Relaxed point defects in SbSrCa2I3 (P4/mmm)

Each is one defect in a periodic cell, named by the atoms that it adds and removes. Nearby atoms may have rearranged, and its site needn't be the most stable one. Unless it was free, the lattice is the bulk crystal's, which may come from another functional.

Te in place of one I atom (Ca16I23Sb8Sr8Te, charge +1), loosely relaxed in r2SCAN:
56
Lattice="0 0 -13.0861 0 12.9133 -6.5431 12.9133 0 -6.5431" pbc="T T T"
Sr 12.889 6.623 -22.906
Sr 6.609 12.907 -22.903
I 9.848 12.904 -22.938
Ca 12.501 3.609 -19.632
Ca 9.627 6.58 -19.628
Sb 12.88 6.653 -19.629
Ca 6.582 9.64 -19.629
I 9.757 9.758 -19.624
Ca 3.623 12.49 -19.63
Sb 6.654 12.903 -19.631
Sr 6.415 6.441 -16.354
I 9.65 6.575 -16.352
Sr 12.888 6.621 -16.352
I 6.594 9.665 -16.352
I 0.043 9.852 -16.391
Sr 6.611 12.905 -16.356
I 6.272 3.198 -16.311
I 12.519 3.394 -16.331
I 3.176 6.196 -16.307
I 3.39 12.474 -16.339
I 9.849 12.906 -16.325
Sb 0.056 0.093 -13.088
Ca 9.841 0.053 -13.087
Te 2.123 2.105 -13.099
Ca 6.574 3.205 -13.085
I 9.686 3.293 -13.083
Ca 12.882 3.322 -13.088
Sb 6.408 6.425 -13.081
Ca 9.673 6.529 -13.087
Ca 3.185 6.571 -13.087
I 3.288 9.681 -13.094
Ca 6.525 9.684 -13.086
Ca 0.052 9.838 -13.087
I 9.811 9.814 -13.081
Ca 3.31 12.875 -13.088
I 6.264 3.197 -9.858
I 3.18 6.203 -9.87
Sr 0.24 0.243 -9.805
I 12.513 3.395 -9.845
Sr 6.416 6.439 -9.816
I 9.65 6.577 -9.821
I 6.597 9.664 -9.82
I 0.043 9.849 -9.785
I 3.39 12.465 -9.839
I 3.174 3.169 -6.553
Sb 6.491 0.016 -6.543
Sb 0.104 0.113 -6.54
Ca 9.615 0.118 -6.546
Ca 6.338 3.232 -6.542
I 9.466 3.319 -6.539
Ca 3.215 6.331 -6.543
Sb 6.425 6.444 -6.546
Sb 0.001 6.512 -6.543
I 3.31 9.46 -6.548
Ca 0.112 9.637 -6.544
Sr 0.242 0.244 -3.277

Te in place of one I atom (Ca32I47Sb16Sr16Te, charge -1), relaxed in r2SCAN:
112
Lattice="-12.9133 -12.9133 0 12.9133 -12.9133 0 0 -12.9133 13.0861" pbc="T T T"
I -3.194 -22.599 0
Ca 0.181 -22.601 0.001
Ca 3.23 -19.55 0.001
Ca -3.214 -19.382 0.002
Sb -0.02 -19.35 0.001
Ca 0.012 -16.157 0.001
I 3.231 -16.176 0.001
Ca 6.45 -16.155 0.001
I -9.683 -16.113 0.001
Ca -6.465 -16.13 0
I -3.225 -16.147 0
Sb -6.433 -12.939 0
Ca -3.241 -12.904 0
Sb 0.003 -12.916 0
Ca 3.23 -12.941 0
Sb 6.458 -12.914 0.001
Ca 9.7 -12.903 0.001
Ca -9.683 -12.742 0
Te -9.678 -9.692 0
Ca -6.626 -9.686 0.001
I -3.258 -9.684 0
Ca -0.022 -9.686 0.001
I 3.236 -9.688 0.001
Ca 6.488 -9.685 0.001
Ca -3.24 -6.466 0
Sb 0.002 -6.46 0.001
Sb 6.459 -6.459 0.001
Sb -6.433 -6.434 0.001
Ca 3.23 -6.432 0.001
I -3.221 -3.229 0
Ca 0.014 -3.217 0.001
Sb -0.021 -0.024 0.001
Sr 0.013 -25.818 3.262
I -6.437 -22.602 3.277
I -0.078 -22.603 3.311
I -9.684 -19.354 3.276
Sr -6.45 -19.368 3.272
I -3.222 -19.369 3.283
Sr 0.012 -19.386 3.263
Sr 6.446 -19.384 3.263
I 9.682 -19.367 3.281
I 3.229 -19.341 3.315
I -0.008 -16.156 3.282
I 6.467 -16.153 3.282
I -6.439 -16.139 3.28
I 12.898 -16.141 3.281
I -9.685 -13.018 3.311
Sr -6.47 -12.902 3.261
I -3.235 -12.935 3.28
Sr -0.006 -12.926 3.271
I 3.228 -12.933 3.276
Sr 6.463 -12.922 3.272
I 9.692 -12.934 3.281
I -6.362 -9.688 3.309
I -0.018 -9.691 3.276
Sr -0.004 -6.456 3.271
Ca 0 -29.063 6.543
Ca -3.228 -25.835 6.544
Sb -0.002 -25.837 6.542
Ca 3.228 -25.838 6.534
I -3.226 -22.61 6.543
Ca -0.001 -22.605 6.535
Ca 6.46 -22.604 6.534
Sb -6.453 -19.376 6.545
Ca -3.228 -19.379 6.544
Sb -0.003 -19.377 6.543
Ca 3.229 -19.378 6.536
Sb 6.46 -19.376 6.542
Ca 9.686 -19.38 6.544
I -9.685 -16.155 6.549
I -3.228 -16.153 6.543
I 3.228 -16.156 6.535
I 9.685 -16.154 6.543
Ca -6.457 -16.147 6.542
Ca 0 -16.149 6.545
Ca 6.456 -16.148 6.545
Sb -6.455 -12.922 6.542
Ca -3.228 -12.921 6.543
Sb -0.001 -12.924 6.545
Sb 6.459 -12.922 6.545
I -3.226 -9.697 6.545
I 3.229 -9.696 6.523
Sb -0.002 -6.465 6.544
Ca -6.453 -22.604 6.554
I 3.229 -22.608 6.566
Ca -9.684 -19.378 6.551
Ca 3.229 -12.926 6.552
Ca -0.001 -9.692 6.552
Sr 0.011 -32.3 9.825
I -6.442 -29.053 9.806
I -0.009 -29.07 9.806
Sr -6.471 -25.815 9.825
I -3.236 -25.849 9.807
Sr -0.007 -25.84 9.815
I 3.227 -25.846 9.81
Sr 6.462 -25.834 9.815
I -6.371 -22.6 9.779
I -0.017 -22.606 9.812
I 6.476 -22.602 9.81
I 12.837 -22.604 9.776
Sr -6.468 -19.382 9.825
I -3.233 -19.367 9.805
Sr -0.005 -19.371 9.816
I 3.228 -19.354 9.812
Sr 6.462 -19.368 9.816
I 9.689 -19.373 9.807
I -9.685 -19.335 9.774
I -6.449 -16.15 9.805
I -0.016 -16.142 9.807
I 3.227 -13.022 9.774
I -3.223 -12.934 9.806
Sr 0.012 -12.906 9.825
